Relaxed structures from a DFT study of O on Si's site at the single Shockley stacking fault (4,2) on (0001) in SiC (P63mc)

They can include metastable forms and reference structures, such as a clean host or a free molecule. Learned potentials proposed many of the starting structures, and made any amorphous part.

A guest at one site (C144OSi143), relaxed in r2SCAN:
288
Lattice="9.2357 -5.3322 0 0 10.6644 0 -1.5393 -0.8887 30.214" pbc="T T T"
Si 4.626 -2.671 -0.001
Si 7.704 -2.671 -0.001
Si 0.008 -0.004 -0.001
Si 3.086 -0.004 -0.001
Si 6.165 -0.004 -0.001
Si 1.547 2.662 -0.001
Si 4.625 2.662 -0.001
Si 7.704 2.662 -0.001
Si 0.008 5.328 -0.001
Si 3.086 5.328 -0.001
Si 6.165 5.327 -0.001
Si 1.547 7.994 -0.001
C 4.62 -2.667 1.893
C 7.699 -2.667 1.893
C 0.002 -0.001 1.893
C 3.081 -0.001 1.893
C 6.159 -0.001 1.893
C 1.541 2.665 1.894
C 4.62 2.665 1.893
C 7.699 2.665 1.893
C 0.002 5.331 1.893
C 3.081 5.331 1.893
C 6.159 5.331 1.893
C 1.542 7.997 1.893
Si 6.158 -3.555 2.519
Si 1.541 -0.889 2.519
Si 4.619 -0.889 2.519
Si 7.698 -0.889 2.519
Si 0.001 1.777 2.52
Si 3.08 1.777 2.519
Si 6.158 1.777 2.519
Si 1.541 4.443 2.52
Si 4.619 4.443 2.52
Si 7.698 4.443 2.519
Si 0.001 7.109 2.519
Si 3.08 7.109 2.519
C 6.153 -3.552 4.408
C 1.536 -0.886 4.408
C 4.614 -0.886 4.408
C 7.692 -0.886 4.408
C -0.004 1.78 4.408
C 3.075 1.78 4.408
C 6.153 1.78 4.408
C 1.535 4.446 4.408
C 4.614 4.446 4.408
C 7.692 4.446 4.408
C -0.004 7.112 4.408
C 3.075 7.112 4.408
Si 7.692 -4.44 5.036
Si 3.074 -1.774 5.036
Si 6.152 -1.774 5.036
Si 1.535 0.892 5.036
Si 4.613 0.891 5.036
Si 7.691 0.892 5.036
Si -0.005 3.558 5.036
Si 3.074 3.558 5.036
Si 6.152 3.558 5.036
Si 1.535 6.224 5.036
Si 4.613 6.224 5.036
Si -0.005 8.89 5.036
C 7.686 -4.437 6.925
C 3.069 -1.771 6.924
C 6.146 -1.771 6.925
C 1.53 0.895 6.924
C 4.608 0.894 6.924
C 7.686 0.895 6.924
C -0.011 3.561 6.925
C 3.068 3.56 6.924
C 6.147 3.56 6.924
C 1.53 6.227 6.924
C 4.608 6.227 6.924
C -0.01 8.893 6.924
Si 4.607 -2.659 7.558
Si 7.684 -2.658 7.558
Si -0.011 0.007 7.556
Si 3.068 0.006 7.557
Si 6.146 0.007 7.558
Si 1.528 2.672 7.556
Si 4.606 2.671 7.556
Si 7.686 2.673 7.556
Si -0.011 5.339 7.556
Si 3.068 5.338 7.556
Si 6.146 5.339 7.556
Si 1.529 8.006 7.556
C 4.601 2.673 9.449
C -0.016 5.343 9.449
C 6.14 5.341 9.449
C 1.525 8.01 9.449
C 4.601 -2.656 9.454
C 7.676 -2.654 9.453
C -0.016 0.011 9.45
C 3.063 0.01 9.452
C 6.14 0.01 9.454
C 1.522 2.675 9.45
C 7.682 2.676 9.45
C 3.063 5.34 9.45
Si 7.678 -4.432 10.075
Si 3.062 -1.766 10.08
Si 6.135 -1.765 10.085
Si 1.523 0.899 10.077
Si 4.6 0.897 10.08
Si 7.681 0.899 10.077
Si -0.019 3.566 10.075
Si 3.062 3.562 10.076
Si 6.139 3.563 10.072
Si 1.524 6.233 10.072
Si 4.601 6.23 10.077
Si -0.015 8.898 10.076
C 7.672 -4.43 11.961
C 3.057 -1.762 11.972
C 6.126 -1.759 11.981
C 1.518 0.901 11.966
C 4.594 0.901 11.972
C 7.677 0.902 11.965
C -0.024 3.569 11.961
C 3.056 3.564 11.965
C 6.132 3.563 11.956
C 1.52 6.239 11.956
C 4.597 6.232 11.965
C -0.019 8.902 11.965
Si 6.133 -3.542 12.595
Si 1.52 -0.872 12.6
Si 4.582 -0.868 12.62
Si 7.673 -0.874 12.595
Si -0.024 1.791 12.587
Si 3.055 1.787 12.6
Si 6.136 1.788 12.592
Si 1.517 4.463 12.579
Si 4.595 4.452 12.59
Si 7.669 4.454 12.579
Si -0.019 7.125 12.59
Si 3.058 7.123 12.592
C 6.131 -3.539 14.483
C 1.512 -0.871 14.496
C 4.565 -0.858 14.535
C 7.669 -0.874 14.483
C -0.025 1.792 14.472
C 3.05 1.792 14.496
C 6.133 1.787 14.48
C 1.515 4.474 14.457
C 4.593 4.452 14.479
C 7.658 4.45 14.457
C -0.019 7.127 14.479
C 3.059 7.126 14.48
Si 7.674 -2.653 15.105
Si 4.592 -2.65 15.119
Si -0.036 0.012 15.085
Si 6.13 0.015 15.119
Si 1.511 2.691 15.085
Si 4.598 2.675 15.112
Si 7.673 2.678 15.102
Si -0.022 5.349 15.103
Si 3.057 5.347 15.102
Si 6.132 5.343 15.103
Si 1.522 8.012 15.112
Si 3.004 0.043 15.184
C -0.222 -0.115 16.904
C 1.528 2.917 16.904
C 4.607 -2.653 17.004
C 7.679 -2.656 16.991
C 6.141 0.003 17.004
C 4.613 2.67 17
C 7.672 2.655 16.989
C 6.126 5.341 16.991
C -0.023 5.355 16.991
C 3.077 5.359 16.989
C 1.534 8.001 17
C 3.046 0.019 17.162
Si 7.673 -4.429 17.619
Si 6.148 -1.772 17.631
Si 7.682 0.892 17.626
Si -0.024 3.568 17.619
Si 3.089 3.575 17.616
Si 6.153 3.563 17.622
Si 1.53 6.221 17.622
Si 4.608 6.232 17.626
Si -0.013 8.868 17.616
Si 3.069 -1.8 17.666
Si 4.632 0.908 17.666
O 1.863 0.702 17.889
C 1.671 0.813 19.429
C 7.725 -4.451 19.506
C 3.105 -1.814 19.546
C 6.176 -1.788 19.524
C 4.663 0.884 19.546
C 7.719 0.874 19.519
C 0.021 3.534 19.506
C 6.18 3.546 19.517
C 3.113 3.553 19.503
C 1.558 6.206 19.517
C 4.642 6.208 19.519
C 0.019 8.859 19.503
Si 7.72 -2.68 20.139
Si 0.044 -0.027 20.072
Si 1.585 2.641 20.072
Si 4.644 2.662 20.149
Si 7.716 2.651 20.138
Si 0.024 5.314 20.137
Si 3.101 5.323 20.138
Si 6.185 5.321 20.137
Si 1.556 7.977 20.149
Si 4.647 -2.69 20.154
Si 3.157 -0.045 20.171
Si 6.192 -0.013 20.154
C 4.644 -2.683 22.038
C 7.721 -2.68 22.025
C 0.044 -0.008 21.985
C 3.112 -0.019 22.041
C 6.185 -0.014 22.038
C 1.568 2.632 21.985
C 4.643 2.657 22.032
C 7.721 2.652 22.025
C 0.024 5.314 22.024
C 3.103 5.318 22.025
C 6.185 5.321 22.024
C 1.559 7.981 22.032
Si 0.029 1.761 22.638
Si 1.564 4.419 22.641
Si 7.73 4.434 22.641
Si 6.184 -3.569 22.662
Si 1.564 -0.904 22.654
Si 4.65 -0.907 22.672
Si 7.723 -0.905 22.662
Si 3.104 1.763 22.654
Si 6.182 1.766 22.662
Si 4.644 4.433 22.66
Si 0.022 7.092 22.66
Si 3.1 7.094 22.662
C 1.558 -0.9 24.548
C 0.023 1.764 24.539
C 3.098 1.767 24.548
C 1.56 4.425 24.54
C 7.722 4.435 24.54
C 6.179 -3.566 24.554
C 4.639 -0.901 24.56
C 7.717 -0.901 24.554
C 6.177 1.767 24.554
C 4.64 4.434 24.552
C 0.019 7.096 24.552
C 3.097 7.097 24.554
Si 4.637 -2.679 25.181
Si 7.719 -2.679 25.175
Si 0.021 -0.01 25.173
Si 3.097 -0.011 25.177
Si 6.178 -0.01 25.181
Si 1.558 2.653 25.173
Si 4.637 2.656 25.177
Si 7.717 2.657 25.174
Si 0.021 5.318 25.175
Si 3.097 5.319 25.174
Si 6.18 5.321 25.175
Si 1.557 7.987 25.177
C 4.633 -2.675 27.067
C 7.713 -2.675 27.064
C 0.015 -0.007 27.063
C 3.093 -0.008 27.065
C 6.173 -0.008 27.067
C 1.553 2.657 27.063
C 4.632 2.658 27.065
C 7.711 2.659 27.064
C 0.016 5.323 27.064
C 3.092 5.323 27.064
C 6.173 5.323 27.064
C 1.554 7.991 27.065
Si 7.711 -4.452 27.692
Si 3.092 -1.785 27.693
Si 6.172 -1.786 27.693
Si 1.553 0.881 27.692
Si 4.631 0.881 27.693
Si 7.711 0.882 27.692
Si 0.014 3.547 27.692
Si 3.091 3.546 27.692
Si 6.171 3.547 27.692
Si 1.553 6.213 27.692
Si 4.632 6.212 27.692
Si 0.014 8.88 27.692
C 7.705 -4.449 29.581
C 3.087 -1.782 29.581
C 6.166 -1.783 29.581
C 1.548 0.884 29.581
C 4.626 0.884 29.581
C 7.706 0.884 29.58
C 0.009 3.55 29.581
C 3.087 3.55 29.581
C 6.166 3.55 29.581
C 1.548 6.216 29.581
C 4.627 6.215 29.58
C 0.009 8.883 29.581

A guest at one site (C144OSi143), relaxed in r2SCAN:
288
Lattice="9.2357 -5.3322 0 0 10.6644 0 -1.5393 -0.8887 30.214" pbc="T T T"
Si 7.695 -2.667 0.003
Si 3.077 -0.001 0.003
Si 6.156 -0.001 0.003
Si 9.235 -0.001 0.003
Si 1.538 2.665 0.003
Si 4.617 2.665 0.003
Si 7.695 2.665 0.003
Si 3.077 5.331 0.003
Si 6.156 5.332 0.003
Si 1.538 7.998 0.003
Si 4.617 7.998 0.003
Si -0.001 10.664 0.003
C 4.617 -2.667 1.896
C 7.695 -2.667 1.896
C -0.001 -0.001 1.896
C 3.078 -0.001 1.896
C 6.156 -0.001 1.896
C 1.538 2.665 1.896
C 4.617 2.666 1.896
C 7.696 2.666 1.896
C -0.001 5.332 1.896
C 3.078 5.331 1.896
C 6.156 5.332 1.896
C 1.538 7.997 1.896
Si 6.156 -3.555 2.52
Si 1.538 -0.89 2.52
Si 4.617 -0.89 2.52
Si 7.695 -0.889 2.52
Si -0.001 1.777 2.52
Si 3.078 1.777 2.52
Si 6.156 1.777 2.52
Si 1.538 4.443 2.52
Si 4.617 4.443 2.52
Si 7.695 4.443 2.52
Si -0.001 7.109 2.52
Si 3.078 7.109 2.52
C 6.156 -3.555 4.408
C 1.538 -0.89 4.408
C 4.617 -0.89 4.408
C 7.695 -0.889 4.408
C -0.001 1.777 4.408
C 3.078 1.777 4.407
C 6.157 1.777 4.408
C 1.538 4.443 4.408
C 4.617 4.443 4.408
C 7.696 4.443 4.408
C -0.001 7.109 4.408
C 3.077 7.108 4.408
Si 7.695 -4.444 5.034
Si 3.078 -1.779 5.033
Si 6.156 -1.778 5.034
Si 1.538 0.888 5.032
Si 4.618 0.888 5.032
Si 7.695 0.888 5.034
Si -0.002 3.555 5.033
Si 3.078 3.555 5.032
Si 6.156 3.554 5.034
Si 1.538 6.22 5.034
Si 4.617 6.22 5.034
Si -0.001 8.886 5.034
C 7.695 -4.444 6.921
C 3.078 -1.78 6.92
C 6.156 -1.778 6.922
C 1.539 0.888 6.919
C 4.619 0.887 6.919
C 7.696 0.888 6.922
C -0.002 3.555 6.92
C 3.078 3.556 6.919
C 6.156 3.554 6.922
C 1.538 6.22 6.922
C 4.617 6.221 6.922
C -0.001 8.886 6.921
Si -0.002 -0.001 7.549
Si 3.08 -0.002 7.546
Si 1.539 2.668 7.546
Si 4.615 2.664 7.549
Si 4.617 -2.667 7.553
Si 7.695 -2.667 7.552
Si 6.157 -0.001 7.553
Si 7.695 2.664 7.553
Si -0.001 5.332 7.553
Si 3.078 5.333 7.553
Si 6.155 5.332 7.553
Si 1.538 7.997 7.552
C 4.617 -2.667 9.448
C 7.695 -2.668 9.447
C 0 0 9.441
C 3.082 -0.002 9.436
C 6.158 -0.002 9.448
C 1.539 2.67 9.436
C 4.612 2.663 9.44
C 7.694 2.664 9.447
C -0.001 5.331 9.448
C 3.077 5.334 9.448
C 6.154 5.331 9.447
C 1.537 7.998 9.447
Si 1.545 0.892 10.047
Si 7.695 -4.447 10.068
Si 3.077 -1.777 10.067
Si 6.157 -1.779 10.074
Si 4.618 0.887 10.068
Si 7.696 0.886 10.076
Si 6.149 3.55 10.065
Si 0 3.553 10.067
Si 3.077 3.555 10.068
Si 1.538 6.221 10.074
Si 4.616 6.222 10.076
Si -0.003 8.887 10.068
C 1.554 0.897 11.921
C 6.142 3.546 11.945
C 7.699 -4.449 11.957
C 3.076 -1.772 11.959
C 6.158 -1.781 11.964
C 4.62 0.885 11.956
C 7.698 0.883 11.967
C 0.003 3.549 11.959
C 3.076 3.558 11.956
C 1.536 6.223 11.964
C 4.614 6.225 11.967
C -0.003 8.892 11.957
Si 1.534 -0.864 12.549
Si 0.019 1.76 12.549
Si 6.16 -3.559 12.592
Si 4.618 -0.889 12.587
Si 7.702 -0.901 12.591
Si 3.087 1.782 12.579
Si 6.157 1.772 12.59
Si 1.539 4.444 12.587
Si 4.613 4.446 12.59
Si 7.686 4.437 12.576
Si -0.002 7.115 12.592
Si 3.07 7.121 12.591
C 1.518 -0.729 14.434
C 0.128 1.678 14.434
C 7.482 4.319 14.402
C 6.161 -3.565 14.482
C 4.616 -0.895 14.476
C 7.727 -0.944 14.48
C 6.156 1.744 14.481
C 3.111 1.796 14.472
C 1.534 4.445 14.476
C 4.588 4.459 14.481
C -0.007 7.118 14.482
C 3.046 7.163 14.48
O 0.328 0.189 14.845
Si 7.737 -2.756 15.114
Si 4.615 -2.661 15.11
Si 3.103 0.038 15.11
Si 6.168 -0.034 15.108
Si 7.686 2.646 15.118
Si 1.585 2.669 15.11
Si 4.633 2.675 15.107
Si 0.003 5.328 15.11
Si 6.134 5.333 15.118
Si 3.055 5.358 15.108
Si 1.482 8.078 15.114
C 4.615 -2.665 16.996
C 7.705 -2.683 16.996
C 3.081 0.007 16.994
C 6.16 -0.01 16.994
C 1.547 2.664 16.994
C 4.623 2.669 16.996
C 7.693 2.659 17.003
C -0.001 5.329 16.996
C 3.072 5.34 16.994
C 6.149 5.333 17.003
C 1.529 8.014 16.996
C -0.006 -0.004 17.257
Si 3.076 -1.77 17.628
Si 6.16 -1.785 17.624
Si 1.55 0.895 17.643
Si 4.623 0.89 17.628
Si 7.695 0.883 17.632
Si 0.005 3.548 17.628
Si 3.082 3.559 17.628
Si 6.159 3.556 17.634
Si 1.535 6.227 17.624
Si 4.612 6.223 17.632
Si 7.678 -4.445 17.65
Si -0.01 8.872 17.65
C 7.681 -4.439 19.549
C 3.076 -1.775 19.523
C 6.157 -1.779 19.52
C 1.552 0.896 19.544
C 4.621 0.888 19.522
C 7.695 0.884 19.524
C 0.001 3.552 19.523
C 3.08 3.557 19.522
C 6.157 3.555 19.528
C 1.538 6.222 19.52
C 4.613 6.221 19.524
C -0.004 8.871 19.549
Si 4.616 -2.666 20.147
Si -0.001 -0.001 20.145
Si 6.157 -0.003 20.148
Si 4.618 2.666 20.148
Si 0 5.331 20.147
Si 3.076 5.333 20.148
Si 7.694 -2.665 20.155
Si 3.082 0.001 20.155
Si 1.542 2.668 20.155
Si 7.693 2.66 20.158
Si 6.15 5.332 20.158
Si 1.539 7.995 20.155
C 4.617 -2.667 22.035
C 7.696 -2.664 22.041
C -0.001 -0.001 22.037
C 3.08 -0.002 22.04
C 6.156 -0.002 22.036
C 1.539 2.668 22.04
C 4.616 2.665 22.036
C 7.692 2.663 22.043
C -0.001 5.332 22.035
C 3.077 5.332 22.036
C 6.153 5.33 22.043
C 1.541 7.997 22.041
Si 6.156 -3.555 22.669
Si 1.538 -0.889 22.669
Si 4.618 -0.89 22.67
Si 7.696 -0.888 22.669
Si -0.001 1.776 22.669
Si 3.077 1.777 22.669
Si 6.154 1.775 22.67
Si 1.538 4.444 22.67
Si 4.615 4.442 22.67
Si 7.695 4.443 22.669
Si -0.001 7.109 22.669
Si 3.079 7.109 22.669
C 6.156 -3.555 24.562
C 1.538 -0.89 24.562
C 4.618 -0.89 24.563
C 7.696 -0.888 24.562
C -0.001 1.777 24.562
C 3.077 1.777 24.562
C 6.155 1.776 24.563
C 1.538 4.444 24.563
C 4.615 4.442 24.563
C 7.695 4.443 24.562
C -0.001 7.109 24.562
C 3.079 7.109 24.562
Si 4.617 -2.667 25.187
Si 7.695 -2.666 25.186
Si -0.001 -0.001 25.186
Si 3.078 -0.001 25.186
Si 6.156 -0.001 25.187
Si 1.538 2.666 25.186
Si 4.616 2.665 25.187
Si 7.695 2.665 25.186
Si -0.001 5.332 25.187
Si 3.077 5.332 25.187
Si 6.156 5.331 25.186
Si 1.539 7.998 25.186
C 4.617 -2.667 27.074
C 7.695 -2.667 27.074
C -0.001 -0.001 27.074
C 3.078 -0.001 27.074
C 6.156 -0.001 27.074
C 1.538 2.666 27.074
C 4.617 2.665 27.074
C 7.695 2.665 27.073
C -0.001 5.332 27.074
C 3.077 5.332 27.074
C 6.156 5.331 27.073
C 1.538 7.998 27.074
Si 7.695 -4.444 27.699
Si 3.077 -1.778 27.699
Si 6.156 -1.778 27.7
Si 1.538 0.888 27.699
Si 4.617 0.888 27.7
Si 7.695 0.888 27.7
Si -0.001 3.554 27.699
Si 3.077 3.554 27.7
Si 6.156 3.554 27.699
Si 1.538 6.22 27.7
Si 4.617 6.22 27.7
Si -0.001 8.886 27.699
C 7.695 -4.444 29.587
C 3.077 -1.778 29.587
C 6.156 -1.778 29.587
C 1.538 0.888 29.587
C 4.617 0.888 29.587
C 7.695 0.888 29.587
C -0.001 3.554 29.587
C 3.078 3.554 29.587
C 6.156 3.554 29.587
C 1.538 6.22 29.587
C 4.617 6.22 29.587
C -0.001 8.886 29.587

A guest at one site (C144OSi143), relaxed in r2SCAN:
288
Lattice="9.2357 -5.3322 0 0 10.6644 0 -1.5393 -0.8887 30.214" pbc="T T T"
Si 4.619 -2.667 0
Si 7.698 -2.667 0.001
Si 0.001 -0.001 0.001
Si 3.08 -0.001 0.001
Si 6.158 -0.001 0
Si 1.54 2.665 0.001
Si 4.619 2.665 0.001
Si 7.698 2.665 0
Si 0.001 5.331 0.001
Si 3.08 5.331 0.001
Si 6.158 5.331 0.001
Si 1.541 7.997 0
C 4.614 -2.664 1.894
C 7.692 -2.664 1.895
C -0.004 0.002 1.895
C 3.074 0.002 1.894
C 6.153 0.002 1.895
C 1.535 2.669 1.895
C 4.613 2.669 1.895
C 7.692 2.668 1.894
C -0.005 5.334 1.895
C 3.074 5.335 1.895
C 6.153 5.335 1.895
C 1.535 8.001 1.894
Si 6.152 -3.552 2.521
Si 1.534 -0.886 2.521
Si 4.613 -0.886 2.52
Si 7.691 -0.886 2.521
Si -0.005 1.78 2.521
Si 3.073 1.78 2.52
Si 6.152 1.78 2.52
Si 1.534 4.447 2.52
Si 4.613 4.447 2.521
Si 7.691 4.446 2.521
Si -0.005 7.112 2.52
Si 3.074 7.113 2.52
C 6.147 -3.549 4.41
C 1.529 -0.883 4.409
C 4.607 -0.883 4.409
C 7.685 -0.883 4.41
C -0.01 1.783 4.409
C 3.068 1.783 4.409
C 6.146 1.783 4.409
C 7.686 4.449 4.409
C 1.529 4.45 4.409
C 4.607 4.45 4.41
C -0.01 7.115 4.409
C 3.068 7.116 4.409
Si 7.686 -4.437 5.036
Si 3.067 -1.771 5.038
Si 6.144 -1.771 5.038
Si 1.528 0.895 5.037
Si 4.606 0.894 5.037
Si 7.684 0.895 5.036
Si -0.011 3.561 5.036
Si 3.067 3.562 5.036
Si 6.146 3.561 5.036
Si 1.528 6.228 5.037
Si 4.606 6.229 5.038
Si -0.011 8.893 5.037
C 7.681 -4.435 6.924
C 3.061 -1.768 6.927
C 6.138 -1.769 6.927
C 1.524 0.897 6.925
C 4.601 0.896 6.925
C 7.68 0.899 6.923
C -0.016 3.564 6.924
C 3.061 3.564 6.923
C 6.141 3.564 6.924
C 1.524 6.232 6.925
C 4.6 6.233 6.927
C -0.015 8.896 6.925
Si 4.596 -2.654 7.566
Si 7.678 -2.656 7.555
Si -0.016 0.009 7.558
Si 3.061 0.008 7.561
Si 6.14 0.01 7.558
Si 1.522 2.674 7.557
Si 4.599 2.674 7.553
Si 7.681 2.677 7.557
Si -0.016 5.345 7.553
Si 3.061 5.341 7.558
Si 6.139 5.343 7.555
Si 1.523 8.009 7.561
C 7.672 -2.652 9.446
C 4.592 2.674 9.443
C 6.133 5.346 9.446
C -0.02 5.35 9.443
C 4.586 -2.648 9.467
C -0.021 0.012 9.452
C 3.055 0.011 9.458
C 6.137 0.013 9.451
C 1.516 2.675 9.451
C 7.677 2.681 9.451
C 3.057 5.343 9.451
C 1.517 8.013 9.458
Si 7.672 -4.43 10.07
Si 3.042 -1.757 10.105
Si 6.134 -1.763 10.079
Si 1.516 0.897 10.084
Si 4.596 0.9 10.078
Si 7.677 0.904 10.075
Si -0.023 3.574 10.063
Si 3.055 3.563 10.075
Si 6.129 3.565 10.063
Si 1.518 6.234 10.077
Si 4.594 6.234 10.079
Si -0.019 8.903 10.084
C -0.025 3.585 11.94
C 6.118 3.562 11.94
C 7.671 -4.429 11.953
C 6.13 -1.762 11.966
C 3.025 -1.747 12.02
C 1.51 0.903 11.979
C 4.594 0.899 11.965
C 7.676 0.907 11.962
C 3.052 3.563 11.962
C 1.518 6.236 11.965
C 4.591 6.236 11.966
C -0.027 8.905 11.979
Si 6.135 -3.543 12.588
Si 4.591 -0.874 12.603
Si 7.674 -0.87 12.586
Si -0.029 1.802 12.567
Si 3.057 1.787 12.597
Si 6.134 1.79 12.588
Si 1.517 4.457 12.588
Si 4.591 4.453 12.586
Si 7.661 4.456 12.567
Si -0.019 7.123 12.597
Si 3.052 7.125 12.603
Si 1.463 -0.845 12.669
C -0.013 2.023 14.385
C 7.477 4.332 14.385
C 6.141 -3.546 14.475
C 4.604 -0.886 14.487
C 7.674 -0.863 14.474
C 3.071 1.781 14.486
C 6.135 1.77 14.478
C 4.584 4.449 14.474
C 1.535 4.466 14.478
C -0.007 7.114 14.486
C 3.069 7.12 14.487
C 1.511 -0.872 14.651
Si 4.61 -2.662 15.107
Si 7.674 -2.648 15.094
Si 3.097 0.02 15.143
Si 6.144 0.006 15.107
Si 1.543 2.681 15.103
Si 4.613 2.673 15.104
Si 7.686 2.655 15.103
Si -0.008 5.333 15.104
Si 3.067 5.34 15.107
Si 6.13 5.342 15.094
Si 1.531 7.972 15.143
O 0.325 -0.188 15.381
C 0.141 -0.082 16.915
C 4.635 -2.677 16.993
C 7.719 -2.681 16.975
C 3.128 -0.005 17.016
C 6.181 -0.013 16.995
C 1.562 2.656 16.989
C 4.64 2.657 16.993
C 7.716 2.651 16.989
C 0.018 5.317 16.993
C 3.102 5.318 16.995
C 6.181 5.32 16.975
C 1.568 7.958 17.016
Si 7.755 -4.478 17.531
Si 3.103 -1.792 17.633
Si 6.179 -1.795 17.621
Si 1.601 0.884 17.624
Si 4.656 0.882 17.635
Si 7.718 0.873 17.623
Si 0.021 3.539 17.615
Si 3.103 3.543 17.623
Si 6.181 3.544 17.615
Si 1.564 6.191 17.635
Si 4.644 6.211 17.621
Si 0.034 8.836 17.624
C 7.747 -4.473 19.458
C 3.102 -1.791 19.523
C 6.182 -1.795 19.513
C 1.566 0.875 19.514
C 4.646 0.877 19.524
C 7.72 0.875 19.517
C 0.024 3.541 19.51
C 3.102 3.541 19.517
C 6.18 3.54 19.51
C 1.564 6.202 19.524
C 4.645 6.207 19.513
C 0.024 8.87 19.514
Si 4.643 -2.681 20.141
Si 7.726 -2.69 20.118
Si 0.03 -0.017 20.131
Si 3.105 -0.013 20.143
Si 6.183 -0.016 20.143
Si 1.562 2.654 20.139
Si 4.642 2.654 20.142
Si 7.717 2.652 20.139
Si 0.022 5.316 20.142
Si 3.105 5.317 20.143
Si 6.192 5.318 20.118
Si 1.564 7.981 20.143
C 4.638 -2.678 22.028
C 7.717 -2.685 22.013
C 0.021 -0.012 22.021
C 3.099 -0.011 22.029
C 6.178 -0.014 22.028
C 1.559 2.655 22.026
C 4.639 2.656 22.028
C 7.716 2.654 22.026
C 0.019 5.318 22.028
C 3.101 5.321 22.028
C 6.184 5.323 22.013
C 1.558 7.986 22.029
Si 6.178 -3.567 22.654
Si 1.558 -0.9 22.659
Si 4.637 -0.9 22.66
Si 7.716 -0.905 22.655
Si 0.019 1.765 22.655
Si 3.098 1.768 22.66
Si 6.177 1.765 22.659
Si 1.559 4.432 22.659
Si 4.642 4.434 22.655
Si 7.717 4.433 22.655
Si 0.018 7.097 22.66
Si 3.098 7.098 22.66
C 6.172 -3.564 24.549
C 7.711 -0.9 24.55
C 4.635 4.436 24.55
C 1.553 -0.897 24.552
C 4.632 -0.897 24.553
C 0.014 1.769 24.55
C 3.093 1.77 24.553
C 6.172 1.768 24.553
C 1.554 4.435 24.553
C 7.711 4.435 24.55
C 0.014 7.1 24.553
C 3.093 7.101 24.553
Si 4.632 -2.675 25.178
Si 7.71 -2.675 25.177
Si 0.013 -0.008 25.177
Si 3.092 -0.008 25.178
Si 6.171 -0.009 25.177
Si 1.552 2.658 25.178
Si 4.632 2.659 25.177
Si 7.71 2.658 25.178
Si 0.013 5.323 25.177
Si 3.093 5.324 25.177
Si 6.172 5.325 25.177
Si 1.552 7.99 25.178
C 4.626 -2.671 27.066
C 7.705 -2.672 27.066
C 0.008 -0.005 27.066
C 3.087 -0.005 27.066
C 6.166 -0.005 27.066
C 1.547 2.661 27.066
C 4.626 2.662 27.066
C 7.705 2.661 27.066
C 0.008 5.327 27.066
C 3.087 5.327 27.066
C 6.166 5.327 27.066
C 1.547 7.993 27.066
Si 7.704 -4.448 27.694
Si 3.086 -1.782 27.694
Si 6.165 -1.782 27.694
Si 1.546 0.884 27.694
Si 4.625 0.884 27.694
Si 7.704 0.884 27.694
Si 0.007 3.55 27.694
Si 3.086 3.55 27.694
Si 6.164 3.551 27.694
Si 1.547 6.216 27.693
Si 4.625 6.216 27.694
Si 0.007 8.883 27.694
C 7.699 -4.445 29.582
C 3.081 -1.779 29.582
C 6.159 -1.779 29.582
C 1.541 0.887 29.582
C 4.62 0.887 29.582
C 7.699 0.887 29.582
C 0.002 3.553 29.582
C 3.081 3.553 29.582
C 6.159 3.553 29.582
C 1.541 6.219 29.582
C 4.62 6.219 29.582
C 0.002 8.886 29.582
